Relaxed crystal structures

Ba3C4N2 (P21/c), relaxed in r2SCAN:
{"group": "P2_1/c", "cell": {"a": 4.295, "b": 10.99, "c": 7.612, "beta": 97.21}, "sites": [["Ba", "2a", 0, 0, 0], ["Ba", "4e", 0.3568, 0.3368, 0.0755], ["N", "4e", 0.5898, 0.0629, 0.2536], ["C", "4e", 0.747, 0.1607, 0.2852], ["C", "4e", 0.8861, 0.2644, 0.3186]]}

Ba2SrC4N2 (P21/c), relaxed in r2SCAN:
{"group": "P2_1/c", "cell": {"a": 4.223, "b": 10.904, "c": 7.44, "beta": 100.3}, "sites": [["Sr", "2a", 0, 0, 0], ["Ba", "4e", 0.336, 0.3415, 0.0765], ["C", "4e", 0.6174, 0.081, 0.2493], ["C", "4e", 0.7695, 0.1837, 0.288], ["N", "4e", 0.8978, 0.2885, 0.3257]]}

SrLa2C6 (P21/c), relaxed in r2SCAN:
{"group": "P2_1/c", "cell": {"a": 4.013, "b": 10.966, "c": 7.072, "beta": 100.25}, "sites": [["Sr", "2a", 0, 0, 0], ["La", "4e", 0.3492, 0.3401, 0.0736], ["C", "4e", 0.6232, 0.0614, 0.2842], ["C", "4e", 0.7666, 0.17, 0.292], ["C", "4e", 0.9015, 0.2808, 0.3147]]}

CaLa2C6 (P21/c), relaxed in r2SCAN:
{"group": "P2_1/c", "cell": {"a": 3.958, "b": 10.686, "c": 6.967, "beta": 98.4}, "sites": [["Ca", "2a", 0, 0, 0], ["La", "4e", 0.364, 0.337, 0.0853], ["C", "4e", 0.6229, 0.0641, 0.2717], ["C", "4e", 0.7824, 0.1723, 0.2984], ["C", "4e", 0.9118, 0.2859, 0.3356]]}

SrLa2C6 (P21), relaxed in r2SCAN:
{"group": "P2_1", "cell": {"a": 4.058, "b": 10.672, "c": 7.096, "beta": 99.44}, "sites": [["La", "2a", 0.0006, 0, 0.7414], ["La", "2a", 0.3633, 0.3387, 0.826], ["Sr", "2a", 0.6374, 0.6666, 0.6768], ["C", "2a", 0.5894, 0.0693, -0.0069], ["C", "2a", 0.7658, 0.173, 0.0354], ["C", "2a", 0.9022, 0.2857, 0.0702], ["C", "2a", 0.4141, 0.9355, 0.4903], ["C", "2a", 0.2371, 0.8311, 0.4561], ["C", "2a", 0.0889, 0.7221, 0.4146]]}

SrLa2C6 (R-3m), relaxed in r2SCAN:
{"group": "R-3m", "cell": {"a": 10.312, "c": 15.036}, "sites": [["Sr", "3a", 0, 0, 0], ["Sr", "6c", 0, 0, 0.2267], ["La", "18h", 0.1777, 0.8223, 0.0809], ["C", "9d", 0.5, 0, 0.5], ["C", "18h", 0.8833, 0.1167, 0.1016], ["C", "9e", 0.5, 0, 0], ["C", "18h", 0.1383, 0.8617, 0.415]]}
